Relaxed surfaces of GeMgLi3P3 (Cc)

Miller indices refer to the conventional cell with roughly a = 7.2 Å, b = 12.3 Å, c = 7.0 Å, beta = 109.5°. A slab's termination, or an adsorbate's site, needn't be the most stable one. Unless it was free, the lattice is the bulk crystal's, which may come from another functional.

A (010) slab (4 Ge, 12 Li, 4 Mg and 12 P atoms), relaxed in r2SCAN:
32
Lattice="7.0301 0 0 2.1782 6.8106 0 0 0 24.7151" pbc="T T F"
P 6.82 2.716 7.122
Li 7.069 5.165 7.075
P 4.674 5.7 7.139
Ge 4.804 3.517 7.636
Mg 0.611 0.43 7.715
P 3.386 2.504 9.139
Li 3.306 4.965 9.216
Li 5.707 1.647 9.282
Li 7.992 3.475 9.305
P 8.177 6.027 9.34
Li 5.734 6.675 9.286
Li 2.232 1.632 11.178
P 6.901 2.294 11.381
Mg 4.568 3.369 11.357
P 4.263 5.961 11.447
Ge 9.01 6.733 11.385
P 3.386 2.294 13.334
P 7.778 5.961 13.268
Ge 5.495 6.733 13.33
Mg 8.083 3.369 13.358
Li 5.747 1.632 13.537
Li 2.192 1.647 15.433
Li 4.477 3.475 15.41
P 4.662 6.027 15.375
Li 2.219 6.675 15.429
Li 6.821 4.965 15.499
P 6.901 2.504 15.576
Mg 4.126 0.43 17
Ge 1.288 3.517 17.079
P 3.305 2.716 17.594
Li 3.554 5.165 17.64
P 8.189 5.7 17.576

A (001) slab (4 Ge, 12 Li, 4 Mg and 12 P atoms), relaxed in r2SCAN with the first 16 atoms held:
32
Lattice="7.0936 0 0 -3.4897 6.1758 0 0 0 26.1157" pbc="T T F"
Li 5.052 2.68 10.508
Li 1.398 4.766 10.534
P 6.334 0.541 11.122
P 2.766 2.839 11.449
P -0.954 4.699 11.408
Ge 3.918 4.82 12.062
Li 3.875 0.608 12.181
Mg 0.341 2.6 12.26
Li 2.922 2.637 13.882
Li -0.692 4.792 13.856
P 3.909 4.855 14.47
P 4.02 0.556 14.756
P 0.571 2.88 14.797
Ge 1.729 4.857 15.41
Li 5.177 2.748 15.529
Mg 1.556 0.651 15.608
Li 3.869 0.405 7.02
Li 4.037 4.472 7.011
P 1.414 0.45 7.855
P 5.111 2.332 8.039
P 1.705 4.728 7.992
Ge 6.363 0.449 8.727
Li -0.773 4.501 8.769
Mg 2.598 2.468 8.865
Li 3.977 0.806 17.206
Li 0.414 2.86 17.229
P 1.798 4.769 17.828
P 1.753 0.933 18.236
P 5.148 2.755 18.205
Mg 6.434 0.66 18.677
Li -0.76 4.88 18.694
Ge 2.923 2.909 18.815

A (11-2) slab (8 Ge, 24 Li, 8 Mg and 24 P atoms), relaxed in r2SCAN with the first 23 atoms held:
64
Lattice="7.0936 0 0 -0.9652 12.455 0 0 0 27.431" pbc="T T F"
Mg 5.16 9.408 11.673
P 3.909 7.134 11.774
Li 3.923 12.19 11.824
Li 3.875 2.322 12.128
Li 2.922 4.947 12.471
P 2.536 0.147 12.596
Ge 1.729 7.64 12.566
Li 0.483 10.417 12.923
Ge 0.314 0.601 13.083
P 0.571 5.644 13.111
P 5.291 11.057 13.631
Li 5.177 5.926 13.8
P 4.02 3.662 14.326
Mg 2.866 11.291 14.443
Li 2.798 1.543 14.611
P 1.764 8.943 14.591
Mg 1.556 4.2 14.994
P 0.305 1.926 15.094
Li 0.319 6.982 15.144
Li -0.694 9.569 15.448
Li 5.446 12.195 15.791
Ge 5.219 2.433 15.886
P 5.06 7.395 15.917
Li 5.43 3.846 7.277
Li 2.876 11.736 7.738
P 4.966 1.486 7.758
P 2.771 6.794 7.944
Li 1.453 4.798 8.423
P 0.342 12.197 8.412
Li 0.458 7.195 8.866
Li -0.782 10.177 8.937
Mg 2.774 1.601 9.024
Ge 6.356 0.395 9.233
P 6.102 5.244 9.253
Mg 2.873 8.611 9.621
Li 5.052 3.069 9.703
Ge 3.833 5.755 9.663
P 4.097 10.795 9.773
P 2.714 3.752 10.318
Li 1.538 11.267 10.458
P 0.554 8.845 10.896
Mg 0.322 3.981 11.154
P 6.3 1.658 11.305
Li 6.374 6.684 11.267
Li 4.037 5.198 16.223
P 4.061 0.453 16.438
Ge 2.867 7.823 16.372
P 1.721 5.855 16.96
Li 1.596 0.772 17.192
P -0.593 10.962 17.668
Mg 6.413 6.072 17.831
P 5.262 3.688 17.901
Li 5.114 8.663 18.156
P 2.757 9.24 18.245
Li 2.697 4.055 18.35
Mg 4.083 11.512 18.374
Ge 0.5 9.299 18.631
Li 3.783 1.613 18.83
Ge 6.461 2.133 19.244
P 1.528 2.207 19.329
Li 1.932 7.057 19.316
P -0.407 7.691 19.812
Li -0.3 12.36 20.001
P 5.357 0.583 20.36

A (13-1) slab (8 Ge, 24 Li, 8 Mg and 24 P atoms), relaxed in r2SCAN with the first 32 atoms held:
64
Lattice="8.3621 0 0 1.9375 10.5499 0 0 0 26.2335" pbc="T T F"
Ge 1.992 8.805 10.485
Ge 2.094 1.694 10.593
Li 8.36 5.349 10.638
Li 4.179 5.376 10.601
Mg 6.347 1.92 10.68
Mg 6.245 8.96 10.671
P 3.936 9.976 11.29
P 8.491 9.997 11.34
P 4.038 2.836 11.439
P 8.593 2.891 11.442
P 2.076 6.674 11.397
P 6.257 6.524 11.607
Li 2.122 4.277 12.141
Li 8.345 7.684 12.214
Li 4.164 7.625 12.296
Li 8.444 0.559 12.423
Ge 4.134 2.916 13.81
Ge 6.173 6.356 13.918
Li 8.258 10.037 13.926
Mg 8.386 3.071 13.996
Mg 2.064 6.582 14.005
Li 4.077 10.011 13.963
P 6.078 4.088 14.615
P 4.218 0.785 14.722
P 2.27 4.108 14.665
P 8.117 7.498 14.764
P 4.31 7.552 14.767
P 8.399 0.636 14.932
Li 2.125 1.795 15.539
Li 6.201 8.938 15.466
Li 6.306 1.736 15.621
Li 4.161 5.22 15.748
Ge 8.245 7.739 6.949
Li 0.196 0.61 7.494
Li 4.148 0.642 7.469
Ge 6.366 4.192 7.59
Mg 2.151 4.346 7.786
Mg 4.159 7.863 7.767
P 4.434 5.345 7.914
P 6.352 1.979 7.978
P 8.241 5.411 7.953
P 1.844 8.719 8.098
P 6.39 8.837 8.074
P 2.162 1.892 8.257
Li 4.262 2.963 8.941
Li 8.307 10.045 8.874
Li 8.429 2.929 9.003
Li 6.396 6.577 9.134
Ge 8.235 7.581 17.166
Ge 8.329 0.55 17.254
Li 2.087 4.132 17.318
Mg 4.111 7.747 17.322
Mg 4.172 0.753 17.42
Li 6.193 4.132 17.364
P 1.795 8.771 17.941
P 6.386 8.77 18.036
P 1.85 1.603 18.123
P 6.473 1.688 18.156
P 8.334 5.519 18.202
P 4.131 5.394 18.255
Li 8.376 3.026 18.988
Li 2.104 6.464 19.205
Li 6.177 6.499 19.163
Li 8.29 9.974 19.159

A (13-3) slab (12 Ge, 36 Li, 12 Mg and 36 P atoms), relaxed in r2SCAN with the first 32 atoms held:
96
Lattice="12.3522 0 0 4.4149 11.6862 0 0 0 24.8481" pbc="T T F"
P 12.022 7.991 11.224
P 11.964 2.017 11.316
Ge 5.803 3.675 11.303
Li 5.715 0.801 11.416
Li 9.737 0.887 11.388
Li 9.869 3.678 11.447
Ge 10.135 9.424 11.369
P 7.666 2.304 11.463
P 3.815 2.39 11.453
Mg 1.595 3.678 11.542
Li 14.149 6.573 11.467
P 8.144 8.144 11.516
Li 5.923 9.489 11.469
Mg 14.091 9.529 11.537
Li 10.058 6.484 11.56
P 3.825 7.964 11.592
Ge 11.946 0.768 13.336
P 5.813 5.084 13.256
P 10.17 10.796 13.348
Ge 3.926 6.517 13.402
Li 3.921 9.581 13.449
Li 7.943 9.667 13.42
Li 3.66 0.772 13.479
Li 7.94 3.666 13.499
P 14.287 5.237 13.548
Li 12.066 6.582 13.502
P 5.872 11.083 13.496
P 14.374 11.169 13.486
Mg 7.739 0.772 13.574
Li 3.849 3.577 13.592
P 9.969 5.057 13.624
Mg 7.882 6.623 13.569
P 7.651 2.063 7.089
Li 5.837 6.531 7.053
Li 9.92 6.549 7.091
Li 5.674 0.486 7.155
Li 9.857 0.568 7.155
P 12.012 7.74 7.161
P 3.893 2.241 7.337
P 3.99 8.119 7.29
Li 1.563 3.437 7.427
P 7.773 8.141 7.394
P 11.762 2.056 7.534
Ge 5.845 9.247 7.748
Mg 14.025 8.959 7.83
Ge 5.873 3.111 7.865
Li 10.157 9.147 7.875
Mg 9.583 3.214 8.14
Ge 12.041 6.656 9.165
Ge 11.873 0.662 9.326
Li 3.57 3.808 9.297
P 5.83 4.96 9.298
P 10.027 5.334 9.347
P 5.891 10.957 9.314
Li 7.677 0.701 9.395
Mg 3.581 0.804 9.443
Li 11.985 3.76 9.355
P 13.898 5.224 9.42
Li 3.761 6.573 9.401
P 14.309 11.008 9.377
Mg 7.846 6.601 9.489
Li 8.012 9.54 9.495
Li 3.912 9.406 9.573
P 10.028 10.918 9.553
P 11.934 2.239 15.263
Li 14.113 6.814 15.448
P 4.011 7.851 15.385
Ge 10.169 9.452 15.372
Ge 10.002 3.644 15.477
Li 10.02 6.563 15.549
P 8.134 8.249 15.542
Li 1.568 0.813 15.563
P 7.984 2.355 15.6
Li 5.862 3.723 15.574
Mg 1.643 3.754 15.616
Li 14.205 9.652 15.612
Li 10.11 0.661 15.699
P 3.758 2.233 15.68
Mg 5.953 9.607 15.673
P 12.035 8.112 15.752
Ge 3.793 0.379 16.909
Ge 4.029 6.185 17.007
Li 7.854 6.274 17.059
Mg 7.923 0.393 17.214
Mg 12.028 6.122 17.343
P 10.115 10.839 17.28
P 9.967 4.828 17.458
P 2.025 5.317 17.647
Li 11.962 0.581 17.709
Li 7.887 3.658 17.739
P 14.388 10.953 17.7
P 6.354 11.169 17.717
P 5.771 5.142 17.768
Li 8.115 9.425 17.834
Li 3.819 3.56 17.918
Li 12.846 9.236 17.906

A (101) slab (10 Ge, 30 Li, 10 Mg and 30 P atoms), relaxed in r2SCAN with the first 16 atoms held:
80
Lattice="11.4533 0 0 0 12.2534 0 0 0 23.0551" pbc="T T F"
P 7.006 7.056 11.34
P 1.28 11.324 11.34
Ge 2.719 0.955 11.462
Mg 8.679 1.016 11.537
Li 5.72 1.194 11.543
P 1.513 2.934 11.524
P 7.24 3.192 11.524
Li 11.447 4.932 11.543
Mg 2.952 5.111 11.537
Ge 8.446 5.172 11.462
Li 11.399 9.14 11.545
Li 2.857 9.167 11.509
Li 5.672 9.24 11.545
Li 8.584 9.213 11.509
P 1.319 7.085 11.715
P 7.045 11.295 11.715
Li 11.364 1.222 7.091
Li 5.637 4.905 7.091
P 1.206 6.992 7.1
P 6.933 11.388 7.1
Li 5.714 9.178 7.188
Li 11.44 9.202 7.188
P 7.334 2.957 7.274
P 1.608 3.169 7.274
P 7.01 7.089 7.419
P 1.284 11.291 7.419
Mg 2.848 1.019 7.574
Mg 8.575 5.108 7.574
Ge 8.044 0.894 7.761
Ge 2.318 5.233 7.761
Li 2.611 8.903 7.759
Li 8.338 9.477 7.759
P 9.929 0.969 9.209
P 4.203 5.158 9.209
Ge 5.659 7.071 9.336
Ge 11.386 11.309 9.336
Li 5.776 3.043 9.38
Li 0.049 3.084 9.38
Mg 0.177 7.151 9.425
Li 8.596 7.319 9.417
P 4.454 9.067 9.373
P 10.181 9.313 9.373
Li 2.869 11.061 9.417
Mg 5.904 11.229 9.425
Li 2.886 3.013 9.492
Li 8.613 3.113 9.492
P 4.231 0.939 9.636
P 9.958 5.187 9.636
P 4.138 0.925 13.388
P 9.864 5.202 13.388
Ge 11.264 7.114 13.528
Ge 5.538 11.266 13.528
Li 2.797 3.026 13.627
Li 11.394 3.009 13.646
Li 5.668 3.118 13.646
Li 8.524 3.1 13.627
Li 2.803 7.323 13.675
P 10.096 9.104 13.661
P 4.369 9.276 13.661
Li 8.529 11.057 13.675
Mg 5.848 7.113 13.767
Mg 0.122 11.267 13.767
P 9.784 0.985 13.915
P 4.058 5.142 13.915
Ge 7.888 1.074 15.227
Ge 2.161 5.053 15.227
Li 8.224 8.824 15.266
Li 2.497 9.556 15.266
Mg 2.665 0.804 15.456
Mg 8.392 5.322 15.456
P 1.055 7.045 15.506
P 6.781 11.335 15.506
P 1.44 3.066 15.807
P 7.167 3.06 15.807
Li 5.55 9.078 15.984
Li 11.277 9.302 15.984
Li 11.175 1.089 16.11
Li 5.448 5.038 16.11
P 6.847 7.046 16.063
P 1.121 11.334 16.063

A (100) slab (8 Ge, 24 Li, 8 Mg and 24 P atoms), relaxed in r2SCAN with the first 26 atoms held:
64
Lattice="7.0301 0 0 0 12.2534 0 0 0 27.9412" pbc="T T F"
P 4.893 3.192 11.411
P 1.081 5.198 11.402
P 4.596 7.056 11.402
P 1.378 9.061 11.411
P 1.335 0.958 11.679
P 4.85 11.295 11.679
Li 3.682 1.194 12.329
Li 0.167 11.059 12.329
Li 0.13 3.013 12.359
Li 3.645 9.24 12.359
Ge 1.222 0.955 14.048
Li 4.876 3.086 14.005
Mg 1.454 5.111 13.971
Mg 4.969 7.142 13.971
Li 1.361 9.167 14.005
Ge 4.737 11.299 14.048
P 3.507 0.929 14.807
P 0.289 2.934 14.816
P 3.804 9.319 14.816
P 7.022 11.324 14.807
P 3.761 5.168 15.085
P 0.246 7.085 15.085
Li 6.108 4.932 15.734
Li 2.593 7.321 15.734
Li 2.556 3.114 15.765
Li 6.071 9.14 15.765
Li 3.473 9.162 7.402
Li 6.933 2.903 7.5
Mg 0.119 7.113 7.524
Ge 6.755 11.239 7.75
P 5.858 9.231 7.92
P 2.05 11.153 7.889
Ge 3.184 0.855 7.974
P 5.533 0.887 7.992
P 2.3 2.803 7.955
P 6.006 5.082 8.268
P 2.426 7.114 8.266
Li 4.434 3.442 8.888
Li 1.432 4.938 8.861
Li 4.651 6.995 8.895
Li 1.199 9.108 9.044
Mg 6.047 1.049 10.6
Ge 5.881 5.159 10.623
Ge 2.305 7.093 10.623
Mg 2.535 11.216 10.618
Li 2.407 3.018 10.673
Li 5.921 9.158 10.652
Li 0.1 2.614 17.268
Ge 3.634 5.165 17.446
Ge 0.053 7.153 17.428
Mg 3.873 0.768 17.463
Li 3.759 9.401 17.465
Mg 0.364 11.329 17.456
P 5.888 5.209 18.205
P 6.229 9.097 18.249
P 2.703 3.153 18.267
P 2.303 6.971 18.356
P 6.105 0.908 18.663
P 2.62 11.244 18.651
Mg 1.153 4.861 19.086
Li 4.979 2.922 19.275
Li 1.456 9.274 19.319
Li 1.353 0.855 19.494
Li 4.947 11.112 19.457

A (22-1) slab (8 Ge, 24 Li, 8 Mg and 24 P atoms), relaxed in r2SCAN with the first 22 atoms held:
64
Lattice="7.0936 0 0 1.4451 13.6191 0 0 0 26.2407" pbc="T T F"
P 5.254 8.614 11.196
Li 2.796 9.668 11.323
P 2.941 12.189 11.842
Mg 7.57 13.044 11.904
Li 1.448 1.028 12.018
P 6.256 1.982 12.032
Mg 3.831 2.736 12.415
P 4.061 5.281 12.601
Li 6.411 4.338 12.673
Li 1.573 5.978 12.864
Li 3.809 7.681 13.008
P 1.456 8.527 13.233
Ge 6.328 9.193 13.233
Li 1.718 10.952 13.586
P 6.32 11.567 13.635
Ge 4.139 12.492 13.805
P 2.73 1.242 14.233
Li 0.271 2.296 14.36
P 7.51 4.818 14.879
Mg 5.045 5.673 14.94
Li 7.463 7.276 15.054
P 5.177 8.23 15.069
P 4.953 9.935 6.94
Li 5.311 12.35 7.239
Li 4.785 7.581 7.384
P 2.802 12.729 7.554
Ge 2.966 10.411 7.751
P 6.37 2.414 8.143
Ge 6.618 0.173 8.312
Li 3.978 3.404 8.37
P 4.09 5.833 8.826
P 1.484 9.315 9
Mg 6.154 10.04 9.232
Mg 1.942 6.932 9.387
P 6.502 12.644 9.505
Li 1.713 11.62 9.778
Li 4.044 13.385 9.86
Li 4.877 1.477 9.992
P 2.535 2.252 10.19
Ge 0.323 2.977 10.196
Li 2.851 4.614 10.574
P 7.429 5.341 10.615
Ge 5.236 6.27 10.777
Mg 2.767 8.975 15.477
P 2.93 11.55 15.612
Li 5.342 10.561 15.814
Li 7.503 12.187 16.031
Li 1.257 0.296 16.051
Ge 3.78 1.87 16.322
P 6.007 1.187 16.411
Li 6.24 3.646 16.557
P 3.731 4.263 16.699
Ge 1.554 5.3 16.815
P 1.849 7.519 17.335
Li 6.774 8.869 17.31
Mg 4.188 12.014 17.782
P 6.4 11.103 17.994
P 2.658 0.954 18.184
Mg 0.379 1.979 18.26
Li 5.304 5.461 18.264
Li 6.465 13.443 18.311
P 7.517 4.424 18.749
Li 2.743 3.376 18.809
Li 1.192 6.614 19.381

A (20-1) slab (6 Ge, 18 Li, 6 Mg and 18 P atoms), relaxed in r2SCAN with the first 19 atoms held:
48
Lattice="9.1885 0 0 1.0181 9.1319 0 0 0 24.6678" pbc="T T F"
P 2.042 0.541 10.401
P 5.619 6.274 10.516
P 8.391 3.57 10.656
Li 3.957 1.938 11.005
Li 1.139 5.062 10.96
Ge 7.389 5.33 11.786
Li 4.769 8.408 11.893
Mg 1.094 2.341 11.969
P 3.036 4.003 12.149
P 9.131 6.923 12.264
P 5.732 0.845 12.404
Li 7.43 2.605 12.708
Li 4.637 5.752 12.753
Ge 8.389 8.787 13.534
Li 1.969 5.841 13.641
Mg 4.721 2.861 13.717
P 6.587 4.608 13.897
P 9.147 1.209 14.012
P 3.748 7.637 14.152
Li 5.964 1.044 7.128
P 4.843 8.706 7.163
Li 1.965 7.925 7.311
P 8.844 8.966 8.312
Ge 3.329 1.165 8.61
P 4.734 2.922 8.728
Li 9.12 4.924 8.699
Mg 6.703 7.852 8.789
P 2.151 5.885 8.873
Li 9.274 1.616 9.131
Li 3.87 7.553 9.188
Ge 3.828 4.712 10.018
Li 6.689 1.638 10.096
Mg 1.03 7.897 10.131
Li 4.68 0.042 14.547
Li 8.47 6.049 14.48
Li 8.496 3.417 15.092
Ge 1.696 0.243 15.291
Mg 5.657 6.405 15.458
P 3.396 1.871 15.687
P 7.621 8.1 15.668
P 0.987 4.913 15.952
Ge 3.008 4.044 16.334
Li 8.169 0.768 16.404
Li 3.178 6.818 16.677
Mg 9.601 7.136 16.871
P 4.744 4.928 17.308
P 2.01 8.907 17.463
Li 2.919 1.092 17.948

A (33-1) slab (10 Ge, 30 Li, 10 Mg and 30 P atoms), relaxed in r2SCAN with the first 16 atoms held:
80
Lattice="7.0936 0 0 0.3658 20.0978 0 0 0 22.8781" pbc="T T F"
P 1.687 9.354 11.275
P 6.585 12.702 11.338
Li 3.973 8.409 11.405
Li 6.333 15.136 11.379
Ge 1.759 16.665 11.373
P 1.75 19.072 11.412
Ge 6.664 20.012 11.439
P 6.334 2.321 11.504
Li 3.875 3.382 11.471
Mg 1.556 6.808 11.534
Mg 6.355 10.158 11.54
Li 4.097 13.431 11.494
P 3.981 16.007 11.473
Li 4.243 18.457 11.456
P 4.02 5.954 11.603
Li 1.842 11.78 11.553
Li 3.701 18.274 5.958
Li 6.746 15.08 6.745
P 4.675 16.285 7.025
Li 6.429 5.287 7.072
P 1.763 19.071 7.118
P 6.01 2.866 7.289
P 3.902 5.836 7.258
P 1.83 9.207 7.359
Li 6.536 10.291 7.397
P 6.601 12.753 7.474
Li 6.664 0.431 7.636
Ge 3.991 3.588 7.816
Mg 4.381 13.982 7.806
Li 6.782 17.888 7.814
Ge 2.085 7.023 7.87
Mg 2.526 16.92 8.033
Mg 2.906 19.95 9.149
P 0.529 6.045 9.232
P 2.655 2.585 9.306
Li 0.319 8.565 9.308
Ge 2.858 10.094 9.303
Li 4.948 1.646 9.396
Mg 0.28 3.437 9.402
Li 5.141 6.844 9.435
P 5.069 9.361 9.425
Li 5.363 11.804 9.384
P 2.858 12.49 9.373
Ge 0.637 13.379 9.357
P 0.683 15.765 9.415
Li 5.268 16.753 9.439
P 5.495 19.367 9.503
Li 2.818 5.06 9.632
P 0.635 15.979 13.337
Li 4.87 1.618 13.436
P 5.47 19.337 13.386
Ge 0.286 3.22 13.46
Li 2.754 5.06 13.492
P 0.272 5.659 13.487
Ge 5.187 6.566 13.521
P 2.523 2.6 13.63
P 5.173 8.984 13.605
Li 2.73 9.983 13.561
Mg 0.519 13.481 13.554
Li 2.923 15.11 13.553
Mg 5.314 16.782 13.63
Li 2.955 20.01 13.64
P 2.929 12.462 13.68
Li 0.837 18.385 13.69
Ge 6.733 10.061 14.9
Ge 4.515 13.447 14.92
Li 1.702 6.969 15.124
P 6.294 2.594 15.448
Mg 4.008 3.583 15.365
P 4.072 6.073 15.508
P 6.39 12.236 15.547
Mg 6.746 20.076 15.457
Li 2.094 16.848 15.646
Li 1.556 1.49 15.716
P 4.383 15.49 15.658
Li 6.382 5.065 15.791
Li 3.903 8.506 15.809
P 1.474 9.298 15.788
P 1.886 19.238 15.756
Li 1.849 11.788 15.861
